Relaxed structures: Fm-3m Ag(100) on Fm-3m RbH(100)

9 cells of Ag(100) on 4 of RbH(100), with [01-1] along [011]; the film is strained by −2.7% and −2.7% in the plane and +3.6% along its normal. The learned potential PET-MAD placed the film on the substrate, for up to three pairs of terminations. DFT then relaxed up to 6 Å on each side of the interface, with the rest of the substrate held and the rest of the film rigid, and the same atoms of each slab alone.

The interface (Ag54H28Rb28), relaxed in r2SCAN+rVV10:
110
Lattice="8.4297 0 0 0 8.4297 0 0 0 44.8" pbc="T T F"
Rb 4.214 4.213 6.747
Rb 8.428 4.213 6.747
Rb 4.214 8.428 6.747
Rb 8.428 8.428 6.747
H 2.102 2.103 6.821
H 6.317 2.103 6.821
H 2.102 6.318 6.821
H 6.317 6.318 6.821
H 4.213 0.002 9.712
H 8.427 0.002 9.712
Rb 2.117 2.116 9.727
Rb 6.332 2.116 9.727
H 4.213 4.217 9.712
H 8.427 4.217 9.712
Rb 2.117 6.33 9.727
Rb 6.332 6.33 9.727
Rb 0 0 12.707
Rb 4.215 0 12.707
H 2.107 2.107 12.707
H 6.322 2.107 12.707
Rb 0 4.215 12.707
Rb 4.215 4.215 12.707
H 2.107 6.322 12.707
H 6.322 6.322 12.707
H 0 0 15.687
H 4.215 0 15.687
Rb 2.107 2.107 15.687
Rb 6.322 2.107 15.687
H 0 4.215 15.687
H 4.215 4.215 15.687
Rb 2.107 6.322 15.687
Rb 6.322 6.322 15.687
Rb 0 0 18.668
Rb 4.215 0 18.668
H 2.107 2.107 18.668
H 6.322 2.107 18.668
Rb 0 4.215 18.668
Rb 4.215 4.215 18.668
H 2.107 6.322 18.668
H 6.322 6.322 18.668
Rb 2.127 2.072 21.5
H 8.416 4.215 21.59
Rb 6.315 2.1 21.68
H 4.245 4.247 21.674
Rb 2.101 6.314 21.673
Rb 6.347 6.285 21.698
H 4.279 8.35 21.706
H 8.384 8.385 21.674
H 2.199 1.999 24.16
Rb 0.151 4.055 24.536
Rb 0.054 0.07 24.724
Rb 4.135 4.137 24.724
Rb 4.156 0.016 24.765
H 6.53 6.101 25.312
H 6.478 2.356 25.37
H 1.85 6.16 25.367
Ag 6.841 5.794 27.136
Ag 6.764 2.829 27.195
Ag 1.377 5.873 27.194
Ag 1.242 2.965 27.527
Ag 6.848 0.111 27.665
Ag 1.273 0.205 27.693
Ag 4.001 2.924 27.694
Ag 4.094 5.777 27.666
Ag 4.05 0.148 27.805
Ag 8.214 4.423 29.334
Ag 8.232 1.632 29.608
Ag 5.519 4.339 29.553
Ag 2.576 4.396 29.61
Ag 8.289 7.118 29.554
Ag 2.615 1.584 29.726
Ag 5.488 1.575 29.678
Ag 2.624 7.141 29.675
Ag 5.51 7.119 29.672
Ag 4.059 0.14 31.736
Ag 6.877 0.14 31.721
Ag 1.222 0.15 31.723
Ag 1.21 2.991 31.714
Ag 4.051 2.977 31.723
Ag 6.867 2.979 31.717
Ag 6.885 5.746 31.701
Ag 1.222 5.764 31.716
Ag 4.062 5.752 31.721
Ag 2.646 1.554 33.841
Ag 5.455 1.554 33.841
Ag 8.265 1.554 33.841
Ag 2.646 4.364 33.841
Ag 5.455 4.364 33.841
Ag 8.265 4.364 33.841
Ag 2.646 7.174 33.841
Ag 5.455 7.174 33.841
Ag 8.265 7.174 33.841
Ag 1.236 0.144 35.96
Ag 4.045 0.144 35.96
Ag 6.855 0.144 35.96
Ag 1.236 2.954 35.96
Ag 4.045 2.954 35.96
Ag 6.855 2.954 35.96
Ag 1.236 5.764 35.96
Ag 4.045 5.764 35.96
Ag 6.855 5.764 35.96
Ag 2.64 1.55 38.047
Ag 5.449 1.55 38.047
Ag 8.259 1.55 38.047
Ag 2.64 4.36 38.047
Ag 5.449 4.36 38.047
Ag 8.259 4.36 38.047
Ag 2.64 7.17 38.047
Ag 5.449 7.17 38.047
Ag 8.259 7.17 38.047

The strained slab of Fm-3m Ag(100) alone (Ag54), relaxed in r2SCAN+rVV10:
54
Lattice="8.4297 0 0 0 8.4297 0 0 0 24" pbc="T T F"
Ag 1.25 0.135 6.79
Ag 4.06 0.135 6.79
Ag 6.87 0.135 6.79
Ag 1.25 2.945 6.79
Ag 4.06 2.945 6.79
Ag 6.87 2.945 6.79
Ag 1.25 5.754 6.79
Ag 4.06 5.754 6.79
Ag 6.87 5.754 6.79
Ag 2.655 1.539 8.843
Ag 5.465 1.539 8.843
Ag 8.275 1.539 8.843
Ag 2.655 4.349 8.843
Ag 5.465 4.349 8.843
Ag 8.275 4.349 8.843
Ag 2.655 7.159 8.843
Ag 5.465 7.159 8.843
Ag 8.275 7.159 8.843
Ag 1.251 0.135 10.937
Ag 4.061 0.135 10.937
Ag 6.871 0.135 10.937
Ag 1.251 2.945 10.937
Ag 4.061 2.945 10.937
Ag 6.871 2.945 10.937
Ag 1.251 5.754 10.937
Ag 4.061 5.754 10.937
Ag 6.871 5.754 10.937
Ag 2.657 1.54 13.057
Ag 5.466 1.54 13.057
Ag 8.276 1.54 13.057
Ag 2.657 4.35 13.057
Ag 5.466 4.35 13.057
Ag 8.276 4.35 13.057
Ag 2.657 7.16 13.057
Ag 5.466 7.16 13.057
Ag 8.276 7.16 13.057
Ag 1.247 0.13 15.176
Ag 4.056 0.13 15.176
Ag 6.866 0.13 15.176
Ag 1.247 2.94 15.176
Ag 4.056 2.94 15.176
Ag 6.866 2.94 15.176
Ag 1.247 5.75 15.176
Ag 4.056 5.75 15.176
Ag 6.866 5.75 15.176
Ag 2.651 1.536 17.263
Ag 5.46 1.536 17.263
Ag 8.27 1.536 17.263
Ag 2.651 4.346 17.263
Ag 5.46 4.346 17.263
Ag 8.27 4.346 17.263
Ag 2.651 7.156 17.263
Ag 5.46 7.156 17.263
Ag 8.27 7.156 17.263
